Relaxed structures: amorphous SiO2/HfO2 with an oxide layer of 75% Eu and 25% P

Each slab has the added oxide between SiO2 below and HfO2 above. Learned potentials melted, quenched and relaxed it. DFT then relaxed only its middle, for up to 12 steps.

A slab (Eu6Hf24O110P2Si24), relaxed in r2SCAN:
166
Lattice="10.5 0 0 0 10.5 0 0 0 29" pbc="T T F"
O 6.755 5.609 5.098
O 3.919 6.022 5.088
O 9.316 6.219 5.105
O 10.026 8.776 5.104
O 8.464 3.611 5.272
O 1.366 6.71 5.27
O 8.96 0.891 5.487
Si 8.218 5.173 5.671
Si 10.4 7.28 5.672
O 2.693 2.35 5.785
O 5.055 3.831 5.839
Si 5.292 5.45 5.771
O 0.951 0.298 5.952
Si 9.948 10.167 5.955
Si 2.692 6.386 6.122
Si 8.991 2.382 6.191
O 4.995 1.237 6.479
Si 4.161 2.634 6.456
O 0.071 2.704 6.464
Si 1.38 1.749 6.55
O 3.12 7.67 7.016
O 5.401 6.365 7.138
O 5.299 9.043 7.09
O 2.547 5.173 7.215
O 8.339 5.241 7.29
O 10.437 7.407 7.303
O 8.08 2.36 7.545
O 9.418 9.768 7.453
Si 5.199 0.071 7.605
Si 4.609 7.704 7.673
O 3.86 3.095 7.979
O 1.715 1.569 8.114
O 6.625 0.3 8.313
Si 9.597 8.398 8.303
Si 3.162 4.442 8.543
O 3.906 0.121 8.584
O 8.208 7.57 8.572
Si 8.342 5.941 8.731
Si 7.425 1.618 8.794
Si 2.845 1.133 9.274
O 4.894 7.648 9.268
O 6.315 2.656 9.381
O 4.344 5.191 9.402
O 6.912 5.702 9.529
O 9.47 5.227 9.601
O 10.303 8.554 9.727
O 2.108 4.218 9.81
Si 5.448 6.255 9.928
O 8.367 1.13 10.005
O 3.874 2.022 10.242
O 1.878 0.519 10.423
Si 5.435 2.088 10.627
O 6.017 0.611 11.002
O 8.165 9.26 11.13
Si 9.431 5.266 11.226
Si 9.547 8.418 11.178
Si 7.656 0.318 11.27
Si 1.877 4.239 11.479
O 5.535 6.572 11.545
O 9.281 6.849 11.558
O 0.274 4.568 11.717
Si 1.348 1.249 11.771
O 5.7 3.187 11.83
O 8.189 4.409 11.865
O 10.31 1.455 11.951
O 2.108 2.679 12.04
O 0.121 8.987 12.212
Si 6.856 3.945 12.632
O 2.563 5.139 12.595
O 7.845 0.849 12.74
O 1.842 0.33 13.103
P 5.947 6.769 13.053
O 7.155 7.623 13.275
O 6.322 5.255 13.466
Si 0.903 9.471 13.543
O 7.348 3.045 13.934
O 4.762 7.184 13.863
Eu 9.48 1.629 13.956
O 1.885 8.325 14.001
Eu 1.239 5.356 14.5
O 10.268 10.017 14.571
Eu 2.994 1.705 14.719
O 10.097 3.697 14.67
O 5.22 1.903 14.775
O 9.873 6.591 14.862
P 6.651 2.154 15.14
Eu 8.636 8.319 15.124
O 7.527 0.96 15.36
Eu 8.433 4.936 15.413
Eu 3.48 8.24 15.414
O 2.249 3.295 15.895
O 7.259 6.771 15.999
O 2.854 0.015 16.117
O 2.271 6.584 16.064
O 6.865 3.239 16.199
O 8.567 8.824 17.459
O 8.467 4.869 17.687
O 3.294 8.4 17.715
O 0.624 5.069 17.758
O 0.756 8.536 17.786
O 6.009 1.444 17.931
O 0.986 1.494 17.864
O 8.537 1.544 17.901
Hf 1.887 3.445 17.859
O 6.051 8.572 17.883
Hf 1.975 10.158 17.929
O 3.152 5.041 17.993
O 5.996 5.037 17.993
Hf 7.165 6.765 17.991
Hf 2.034 6.739 18.094
Hf 7.347 10.325 18.216
Hf 7.263 3.223 18.27
O 3.446 2.888 19.035
O 3.498 10.375 19.225
Hf 9.982 1.543 19.339
Hf 9.829 5.033 19.324
O 8.715 6.858 19.288
Hf 4.629 8.502 19.33
Hf 9.887 8.543 19.278
Hf 4.716 1.472 19.436
Hf 4.585 5.051 19.366
O 3.465 6.822 19.626
O 8.734 10.23 19.635
O 0.727 3.317 19.737
O 8.721 3.297 19.672
O 0.694 6.758 19.78
O 5.946 6.801 19.801
O 0.744 10.252 19.764
O 5.928 3.257 19.854
O 6.01 10.22 19.857
O 4.808 1.518 21.466
O 10.058 1.523 21.464
O 4.812 5.018 21.467
O 10.061 5.024 21.465
O 4.814 8.523 21.469
O 10.065 8.516 21.467
O 2.083 1.517 21.66
O 7.332 1.519 21.663
O 2.087 5.018 21.662
O 7.337 5.019 21.661
O 2.092 8.517 21.66
O 7.339 8.516 21.662
Hf 0.969 3.268 21.947
Hf 0.972 10.266 21.947
Hf 6.218 3.269 21.95
Hf 0.971 6.769 21.951
Hf 6.222 6.768 21.951
Hf 6.22 10.267 21.951
Hf 3.554 1.516 23.049
Hf 8.803 1.518 23.048
Hf 8.806 5.018 23.05
Hf 3.554 5.016 23.05
Hf 3.557 8.517 23.052
Hf 8.808 8.517 23.051
O 4.846 3.267 23.419
O 10.096 3.27 23.416
O 4.849 6.765 23.42
O 10.1 6.768 23.422
O 4.849 10.269 23.424
O 10.098 10.27 23.415
O 2.405 3.265 23.476
O 7.655 3.27 23.477
O 2.408 6.768 23.48
O 7.659 6.768 23.479
O 2.407 10.266 23.476
O 7.658 10.266 23.477

A slab (Eu6Hf24O110P2Si24), relaxed in r2SCAN:
166
Lattice="10.5 0 0 0 10.5 0 0 0 29" pbc="T T F"
O 10.116 6.56 5.146
O 10.09 9.16 5.076
O 9.346 1.275 5.16
O 9.196 4.045 5.292
O 2.081 8.043 5.386
Si 0.441 7.893 5.657
O 7.469 5.895 5.826
Si 9.087 5.543 5.937
O 7.614 9.796 5.949
Si 9.2 10.285 5.852
O 4.703 9.292 5.976
O 5.853 1.203 6.142
Si 9.341 2.633 6.081
O 4.55 5.86 6.133
Si 3.198 8.731 6.458
Si 6.062 10.117 6.488
O 5.995 3.833 6.603
Si 6.083 5.442 6.599
O 0.166 2.857 6.983
Si 6.465 2.39 7.085
O 8.076 2.392 7.061
O 2.293 9.936 7.052
Si 3.392 6.002 7.334
O 0.282 7.858 7.299
O 10.027 10.475 7.257
O 1.754 5.787 7.4
O 9.614 5.577 7.514
O 3.493 7.612 7.611
O 6.267 6.156 8.043
Si 1.002 10.329 7.952
Si 0.398 6.431 8.11
O 6.15 9.936 8.104
O 3.85 4.76 8.304
O 1.461 1.271 8.533
Si 0.568 2.601 8.525
O 6.029 2.026 8.603
O 1.533 3.732 9.127
Si 6.367 0.563 9.246
O 0.783 9.46 9.31
O 9.734 2.455 9.393
O 7.953 0.427 9.578
Si 6.902 6.047 9.556
O 0.327 6.706 9.639
O 8.35 6.774 9.603
Si 2.885 4.422 9.681
Si 8.982 1.395 10.323
O 7.167 4.559 10.27
O 5.47 0.423 10.565
O 3.868 3.496 10.581
O 5.908 6.844 10.566
Si 9.552 6.851 10.709
O 2.332 5.517 10.797
Si 0.457 9.611 10.872
O 10.07 0.514 11.153
O 9.966 8.359 11.322
O 8.204 2.27 11.394
Si 7.334 3.596 11.569
O 10.153 5.681 11.699
O 4.057 8.962 11.738
O 1.66 9.896 11.844
Si 5.273 9.937 11.834
Si 1.204 5.103 12.01
Si 6.481 7.444 11.982
O 6.64 9.069 12.014
O 5.923 3.044 12.077
Si 4.374 3.433 12.1
O 1.243 3.506 12.104
O 8.009 6.921 12.132
O 3.582 2.161 12.813
Eu 1.12 1.428 12.91
O 8.084 4.244 12.87
O 4.253 4.697 13.076
O 5.361 7.033 13.133
Eu 2.809 7.998 13.235
O 5.208 0.336 13.251
O 1.516 5.969 13.374
Eu 9.478 7.595 13.739
O 0.833 8.682 13.852
P 4.122 1.185 13.961
Si 5.025 5.73 14.11
O 2.857 0.399 14.249
P 8.749 4.08 14.24
O 10.136 3.439 14.256
O 9.022 5.563 14.691
O 0.229 0.632 14.752
O 6.383 5.313 14.787
O 4.698 1.968 15.083
O 3.88 6.161 15.182
O 7.945 3.325 15.284
O 8.026 8.133 15.273
O 3.045 8.614 15.536
Hf 1.255 9.543 15.586
Eu 0.739 5.232 15.839
O 7.476 0.815 15.896
O 0.194 7.831 16.224
Eu 9.784 1.9 16.29
Hf 7.566 6.212 16.326
O 5.931 7.606 16.511
Hf 7.099 9.512 16.473
O 1.237 3.2 16.615
Eu 6.198 2.635 16.657
Hf 4.045 7.384 16.807
O 9.31 4.966 17.129
O 6.369 5.021 17.384
O 5.325 10.012 17.36
O 0.767 10.336 17.355
O 2.083 5.563 17.553
O 8.614 9.792 17.742
O 4.377 3.503 17.814
O 8.368 7.121 18.03
Hf 10.089 8.36 18.085
Hf 2.413 3.4 18.227
O 9.466 2.018 18.441
O 1.836 8.254 18.489
O 2.614 1.533 18.737
O 6.678 1.602 18.735
O 4.216 6.707 18.703
Hf 5.243 4.999 19.054
Hf 9.058 5.369 19.105
Hf 5.343 0.154 19.221
Hf 1.791 10.303 19.166
Hf 8.509 0.63 19.287
Hf 1.922 6.37 19.362
O 10.453 6.891 19.416
O 0.296 4.441 19.628
O 10.351 9.796 19.729
O 3.275 4.55 19.781
O 7.146 4.609 19.758
O 3.61 9.716 19.779
O 6.939 9.7 19.787
O 1.769 0.445 21.37
O 5.28 0.44 21.375
O 8.78 0.445 21.372
O 1.764 5.693 21.367
O 5.28 5.69 21.369
O 8.768 5.695 21.37
O 1.769 3.169 21.561
O 5.272 3.164 21.559
O 8.77 3.168 21.563
O 1.775 8.419 21.557
O 5.277 8.417 21.562
O 8.776 8.418 21.567
Hf 3.521 4.283 21.848
Hf 0.018 4.287 21.851
Hf 7.021 4.287 21.853
Hf 0.025 9.54 21.854
Hf 3.526 9.536 21.854
Hf 7.028 9.535 21.856
Hf 1.772 6.953 22.947
Hf 1.77 1.702 22.952
Hf 5.273 1.702 22.954
Hf 8.772 1.702 22.954
Hf 5.274 6.949 22.951
Hf 8.774 6.95 22.955
O 0.025 0.411 23.328
O 3.522 0.411 23.321
O 7.029 0.412 23.325
O 0.019 5.661 23.323
O 3.522 5.66 23.313
O 7.023 5.66 23.327
O 0.02 2.854 23.381
O 3.521 2.852 23.379
O 7.018 2.853 23.383
O 0.028 8.103 23.381
O 3.522 8.1 23.379
O 7.022 8.102 23.384

A slab (Eu6Hf24O110P2Si24), relaxed in r2SCAN:
166
Lattice="10.5 0 0 0 10.5 0 0 0 30" pbc="T T F"
O 8.869 8.301 5.461
O 10.175 5.834 5.582
O 0.759 0.532 5.718
O 6.502 7.397 5.708
O 6.655 10.052 5.711
O 6.299 2.237 5.847
O 0.396 3.266 5.764
O 8.28 4 5.862
O 0.887 8.255 6.022
Si 10.03 7.358 6.148
Si 7.415 8.677 6.105
Si 9.808 4.388 6.256
O 5.803 4.938 6.26
Si 6.811 3.659 6.454
Si 0.844 1.93 6.569
Si 6.358 0.833 6.692
Si 0.954 9.727 6.704
Si 6.037 6.415 6.903
O 2.39 1.992 7.132
O 4.859 0.7 7.408
O 2.43 9.941 7.372
O 4.779 7.23 7.545
O 7.738 0.859 7.591
O 9.678 7.114 7.712
O 7.6 8.695 7.747
O 10.159 9.803 7.726
Si 3.263 0.778 7.842
O 10.222 1.77 7.768
O 9.866 4.404 7.871
O 6.827 3.411 8.05
O 7.197 6.24 8.062
Si 9.21 0.554 8.238
Si 8.287 7.394 8.48
O 2.878 5.903 8.612
O 4.265 3.652 8.869
Si 3.914 7.117 8.888
O 3.263 0.902 9.449
Si 5.895 3.502 9.362
O 1.392 3.858 9.417
Si 10.272 4.133 9.372
Si 2.913 4.471 9.395
O 2.931 8.311 9.351
O 9.04 0.422 9.808
O 8.432 7.755 10.031
O 9.177 3.128 10.128
O 9.571 5.409 10.185
O 4.779 6.709 10.239
O 5.891 2.187 10.284
O 6.787 4.547 10.284
O 0.498 8.052 10.616
Si 8.343 4.424 10.791
Si 2.071 8.322 10.752
Si 3.319 0.539 11.021
O 3.237 4.743 10.99
Si 9.489 8.008 11.254
O 2.38 9.781 11.341
Si 9.013 0.479 11.418
O 4.821 0.39 11.63
Si 3.938 6.177 11.563
Si 6.026 1.521 11.769
O 2.533 1.734 11.835
O 2.713 7.224 11.753
O 7.55 0.997 11.941
O 9.184 9.456 11.904
O 10.265 1.353 11.981
O 8.31 4.54 12.379
O 9.292 6.98 12.453
Si 1.158 1.494 12.809
O 4.517 5.656 12.933
O 5.634 2.511 13.005
Eu 3.59 3.599 13.129
Si 9.006 5.668 13.379
O 1.291 2.924 13.568
O 1.369 0.242 13.768
O 10.412 5.107 13.906
O 7.965 5.926 14.567
O 8.943 9.337 15.082
O 8.859 2.932 15.21
Hf 0.117 3.61 15.201
O 3.912 3.933 15.233
Eu 6.622 2.924 15.289
O 7.2 0.624 15.669
Eu 0.893 10.162 15.734
O 4.852 1.538 15.991
O 1.442 2.146 16.1
O 5.685 7.821 16.115
P 8.352 10.258 16.114
O 2.176 6.747 16.318
Eu 7.849 7.2 16.307
Eu 4.338 5.98 16.41
O 0.251 5.144 16.604
Hf 3.292 2.547 16.66
O 10.36 7.683 16.664
O 9.541 0.495 16.819
Eu 5.268 9.894 16.803
O 6.234 4.676 16.885
P 0.816 6.533 16.942
O 2.748 9.925 16.855
O 7.803 9.417 17.341
O 3.198 4.235 17.759
O 3.583 1.502 18.492
O 1.012 6.453 18.524
O 7.655 6.642 18.5
O 7.705 1.178 18.734
O 4.631 6.373 18.689
O 4.503 9.316 18.825
Hf 2.691 10.149 18.84
Hf 9.245 0.002 18.872
O 0.731 0.484 18.858
Hf 6.428 5.029 18.882
O 0.526 3.505 19.194
Hf 2.072 4.691 19.289
O 8.012 4.023 19.524
O 5.606 3.358 19.74
O 9.533 8.722 19.83
O 2.356 8.571 20.046
Hf 4.619 7.732 20.153
Hf 0.912 1.987 20.317
Hf 4.272 2.071 20.336
Hf 7.496 2.325 20.282
Hf 7.878 7.434 20.318
Hf 0.717 7.443 20.372
O 6.35 8.64 20.399
O 2.646 3.296 20.575
O 9.473 1.177 20.664
O 2.574 0.745 20.764
O 2.278 6.075 20.776
O 6.167 6.115 20.754
O 5.936 1.045 20.865
O 9.593 6.305 20.858
O 0.771 2.11 22.423
O 4.275 2.105 22.422
O 7.779 2.109 22.427
O 0.775 7.361 22.435
O 4.277 7.356 22.432
O 7.782 7.358 22.431
O 0.778 4.833 22.631
O 4.274 4.829 22.621
O 7.78 4.832 22.626
O 0.779 10.08 22.623
O 4.28 10.078 22.617
O 7.783 10.081 22.62
Hf 2.529 0.695 22.903
Hf 6.031 0.696 22.906
Hf 9.53 0.7 22.909
Hf 2.528 5.947 22.918
Hf 6.027 5.946 22.912
Hf 9.529 5.949 22.919
Hf 0.776 3.358 24.013
Hf 4.275 3.358 24.008
Hf 7.777 3.36 24.013
Hf 0.78 8.614 24.018
Hf 4.281 8.612 24.013
Hf 7.782 8.612 24.013
O 2.525 2.064 24.374
O 6.027 2.065 24.379
O 9.527 2.067 24.384
O 2.529 4.506 24.446
O 6.024 4.506 24.436
O 9.527 4.509 24.445
O 2.529 7.319 24.389
O 6.032 7.316 24.384
O 9.529 7.319 24.393
O 2.532 9.761 24.436
O 6.031 9.758 24.434
O 9.531 9.763 24.441

A slab (Eu6Hf24O110P2Si24), relaxed in r2SCAN:
166
Lattice="10.5 0 0 0 10.5 0 0 0 30" pbc="T T F"
O 4.819 0.511 5.465
O 2.461 5.691 5.628
O 5.513 8.206 5.616
O 1.726 8.403 5.731
O 7.354 10.024 5.732
O 10.147 10.12 5.705
O 2.208 0.648 5.793
O 3.628 3.132 5.819
O 5.112 5.533 5.805
O 7.657 6.452 5.77
O 10.402 6.494 5.998
Si 3.611 1.467 6.141
Si 5.764 9.775 6.06
Si 3.704 4.766 6.231
Si 6.106 6.777 6.208
Si 1.202 9.896 6.211
Si 1.471 6.856 6.266
Si 8.765 9.824 6.549
Si 8.962 6.721 6.74
O 8.879 8.307 7.145
O 8.666 0.412 7.739
O 3.866 1.414 7.742
O 5.441 9.821 7.667
O 6.324 6.992 7.814
O 1.096 9.805 7.815
O 8.414 3.063 7.886
O 3.632 4.993 7.852
O 1.766 6.825 7.875
O 8.94 5.704 8.02
Si 7.987 1.631 8.536
Si 5.03 0.634 8.558
O 6.371 1.542 8.608
Si 3.048 6.274 8.696
Si 8.961 4.293 8.816
O 4.09 7.516 8.895
Si 1.065 0.048 9.226
O 1.249 1.609 9.236
O 0.04 3.918 9.177
Si 5.613 7.005 9.25
O 5.617 5.429 9.787
O 4.426 0.192 9.972
O 8.33 1.621 10.118
O 8.15 4.536 10.147
Si 0.863 2.959 10.209
O 2.452 6.034 10.153
O 6.492 7.803 10.331
O 0.751 9.703 10.49
Si 6.674 4.71 10.777
O 2.138 3.672 10.87
O 6.304 3.208 11.213
Si 7.305 1.918 11.386
O 0.101 2.267 11.422
Si 1.929 5.236 11.468
Si 4.716 0.498 11.581
O 6.341 0.678 11.636
O 0.394 5.336 11.883
Si 6.485 7.352 11.941
O 6.981 5.691 12.031
O 3.847 1.72 12.064
O 4.909 7.224 12.195
Si 0.468 9.524 12.188
O 9.806 0.099 12.515
O 4.395 9.703 12.488
O 8.286 2.259 12.626
O 0.158 8.061 12.597
Si 9.818 1.709 12.731
O 2.96 5.569 12.671
O 7.675 7.997 12.721
O 1.86 10.068 12.847
Eu 9.27 6.423 13.027
Si 4.012 6.59 13.418
Si 3.241 9.494 13.617
Eu 2.487 1.976 13.742
O 0.135 2.146 14.023
O 3.166 7.92 14.005
O 5.037 5.947 14.43
O 4.034 3.467 14.618
O 3.332 0.097 14.792
Eu 6.431 4.248 14.856
O 8.479 5.403 14.852
O 2.328 5.236 15.445
O 7.729 2.328 15.516
P 3.158 4.005 15.789
O 2.168 2.787 15.945
Eu 9.982 2.126 16.332
O 7.477 7.687 16.251
O 6.064 9.808 16.391
O 0.886 0.377 16.558
O 8.771 0.211 16.845
Hf 6.953 1.131 16.812
Hf 8.544 5.914 16.817
O 10.028 7.551 16.805
O 6.806 4.655 16.898
O 5.092 1.96 16.985
O 3.972 4.292 17.035
Eu 1.509 6.632 17.028
P 6.477 8.496 17.034
Eu 3.063 0.727 17.134
O 10.207 4.765 17.354
O 5.24 7.641 17.363
Hf 10.297 9.495 17.476
O 1.744 8.733 18.153
Hf 5.522 3.537 18.293
O 7.184 2.263 18.472
O 7.047 8.786 18.502
O 2.056 2.294 18.588
O 9.825 2.286 18.675
O 7.699 6.088 18.685
O 1.902 5.461 18.754
Hf 0.694 3.765 19.015
O 3.662 0.094 19.201
Hf 5.791 6.984 19.228
O 9.791 9.831 19.295
O 4.848 5.262 19.396
O 4.732 2.624 19.809
O 4.091 7.667 19.974
Hf 2.545 9.087 20.022
Hf 8.343 2.296 20.151
Hf 3.04 1.853 20.265
Hf 3.045 5.777 20.339
Hf 8.344 9.04 20.308
O 9.816 4.121 20.394
Hf 8.611 5.699 20.428
O 9.516 7.397 20.442
O 7.577 0.438 20.709
O 2.058 3.833 20.719
O 7.25 3.901 20.706
O 1.771 0.286 20.844
O 1.806 7.301 20.812
O 6.956 7.379 20.816
O 3.063 2.111 22.406
O 8.315 2.112 22.424
O 3.058 5.61 22.405
O 8.31 5.615 22.423
O 3.064 9.124 22.407
O 8.319 9.121 22.424
O 0.533 2.112 22.61
O 5.789 2.114 22.616
O 0.53 5.611 22.607
O 5.785 5.616 22.61
O 0.536 9.113 22.612
O 5.79 9.117 22.615
Hf 1.65 0.364 22.892
Hf 6.905 0.365 22.909
Hf 1.646 3.862 22.89
Hf 6.901 3.864 22.906
Hf 1.645 7.362 22.888
Hf 6.9 7.365 22.907
Hf 4.31 2.113 23.997
Hf 9.567 2.109 24.006
Hf 4.308 5.613 23.994
Hf 9.564 5.61 24.006
Hf 4.312 9.117 23.995
Hf 9.569 9.112 24.007
O 0.216 0.361 24.427
O 3.019 0.368 24.367
O 5.459 0.364 24.429
O 8.273 0.364 24.385
O 0.212 3.861 24.424
O 3.015 3.865 24.363
O 5.455 3.866 24.424
O 8.269 3.863 24.38
O 0.212 7.358 24.422
O 3.016 7.366 24.357
O 5.455 7.364 24.425
O 8.27 7.364 24.38

A slab (Eu6Hf24O110P2Si24), relaxed in r2SCAN:
166
Lattice="10.5 0 0 0 10.5 0 0 0 30" pbc="T T F"
O 3.032 5.545 5.442
O 3.666 2.724 5.519
O 1.016 7.548 5.476
O 8.821 7.913 5.743
O 10.329 9.98 5.667
O 4.324 0.111 5.903
O 6.169 8.656 5.867
O 1.853 0.997 6.05
O 6.963 6.157 6.107
Si 2.386 6.914 6.124
O 3.54 8.05 6.104
Si 10.304 8.427 6.145
O 9.912 2.078 6.163
Si 3.625 4.202 6.208
Si 3.38 1.358 6.37
Si 7.364 7.682 6.41
Si 4.714 9.126 6.448
Si 0.332 0.782 6.486
O 7.902 3.769 6.595
O 5.187 4.408 6.576
O 10.488 4.592 6.887
Si 9.413 3.357 7.031
Si 6.7 4.818 6.953
O 2.556 3.998 7.432
O 1.871 6.428 7.608
Si 1.29 4.928 7.843
O 10.494 8.426 7.775
O 3.558 1.579 7.977
O 7.48 7.823 8.01
O 4.841 9.188 8.049
O 0.295 0.471 8.089
O 6.404 1.524 8.569
O 9.469 2.91 8.591
O 6.757 5.049 8.564
Si 10.331 9.633 8.865
O 8.671 10.111 8.871
Si 4.816 1.99 8.951
O 4.723 3.605 9.191
O 0.825 4.593 9.348
Si 7.538 0.686 9.47
Si 7.507 8.299 9.536
Si 4.877 9.765 9.544
Si 5.692 4.739 9.788
O 6.564 9.75 9.801
O 4.508 0.76 10.043
Si 10.233 3.527 9.975
O 0.793 9.329 10.116
O 4.582 5.882 10.194
O 4.174 8.59 10.338
O 6.514 7.366 10.399
O 8.864 8.148 10.372
O 8 1.373 10.778
O 0.535 2.386 10.805
Si 4.984 7.281 10.881
O 9.294 4.37 10.989
O 6.335 4.087 11.089
Si 0.945 9.216 11.75
Si 8.876 7.942 12.051
O 0.427 0.142 12.264
Si 0.678 1.781 12.344
O 8.367 6.449 12.348
O 10.479 8.064 12.332
O 2.425 8.871 12.31
Si 8.945 4.923 12.506
O 4.779 7.481 12.452
Si 6.161 3.637 12.667
O 8.035 9.122 12.724
Eu 8.035 0.846 12.967
O 2.122 2.001 13.013
O 5.962 2.05 13.013
O 7.684 4.017 13.142
O 9.87 2.18 13.191
O 4.864 4.416 13.246
Si 3.662 8.412 13.267
O 10.038 4.846 13.64
O 4.36 9.681 14.001
Eu 3.879 1.584 14.227
O 3.353 7.36 14.443
Hf 3.76 5.196 14.748
O 8.498 1.044 15.144
Eu 9.279 3.368 15.158
O 3.676 3.395 15.593
O 1.949 5.556 15.578
Eu 5.479 8.052 15.693
O 5.176 5.822 15.835
O 7.268 3.788 15.852
O 3.144 0.81 16.252
Eu 2.067 9.399 16.533
O 0.057 4.415 16.692
O 10.318 9.284 16.654
Hf 8.75 10.428 16.692
O 7.029 9.441 16.756
P 1.139 5.452 16.852
O 7.03 6.944 17.063
O 3.787 8.056 17.111
Hf 6.609 4.923 17.186
O 0.579 6.842 17.23
O 9.622 1.726 17.614
Eu 3.313 2.642 17.685
O 2.14 5.03 17.991
O 1.24 0.576 18.275
O 5.11 4.038 18.347
O 8.158 4.648 18.412
P 0.26 1.731 18.634
Hf 7.028 8.22 18.576
O 1.171 2.938 18.744
O 8.722 9.594 18.686
Hf 10.345 7.966 18.831
O 1.877 8.734 18.806
O 5.277 9.337 18.814
Hf 3.816 7.847 19.09
O 5.624 6.776 19.314
O 8.54 7.165 19.444
O 3.501 1.03 19.663
O 0.327 6.342 19.849
O 6.881 1.244 19.928
O 10.255 1.321 20.043
Hf 1.651 4.839 20.073
Hf 5.045 4.984 20.144
Hf 8.777 5.218 20.119
O 3.25 6.239 20.097
Hf 5.233 0.183 20.241
Hf 1.843 10.292 20.158
Hf 8.472 0.191 20.327
O 3.402 3.81 20.647
O 0.02 9.232 20.59
O 10.355 4.019 20.71
O 6.921 4.365 20.726
O 3.487 9.18 20.707
O 6.999 9.264 20.7
O 1.675 5.152 22.307
O 5.184 5.152 22.303
O 8.68 5.151 22.307
O 1.678 10.405 22.307
O 5.186 10.407 22.302
O 8.688 10.401 22.311
O 1.679 2.628 22.495
O 5.182 2.631 22.496
O 8.679 2.623 22.496
O 1.683 7.88 22.498
O 5.187 7.882 22.487
O 8.689 7.877 22.498
Hf 3.429 3.748 22.789
Hf 6.933 3.748 22.79
Hf 10.428 3.747 22.789
Hf 3.436 8.999 22.785
Hf 6.939 9 22.785
Hf 10.436 9 22.796
Hf 1.681 1.163 23.888
Hf 5.183 1.165 23.885
Hf 8.681 1.163 23.891
Hf 1.68 6.414 23.887
Hf 5.183 6.417 23.88
Hf 8.682 6.412 23.889
O 3.43 2.316 24.316
O 6.931 2.317 24.32
O 10.43 2.315 24.316
O 3.431 5.127 24.253
O 6.933 5.126 24.259
O 10.43 5.123 24.259
O 3.436 7.566 24.31
O 6.931 7.567 24.31
O 10.433 7.565 24.323
O 3.437 10.375 24.252
O 6.933 10.376 24.254
O 10.436 10.374 24.268
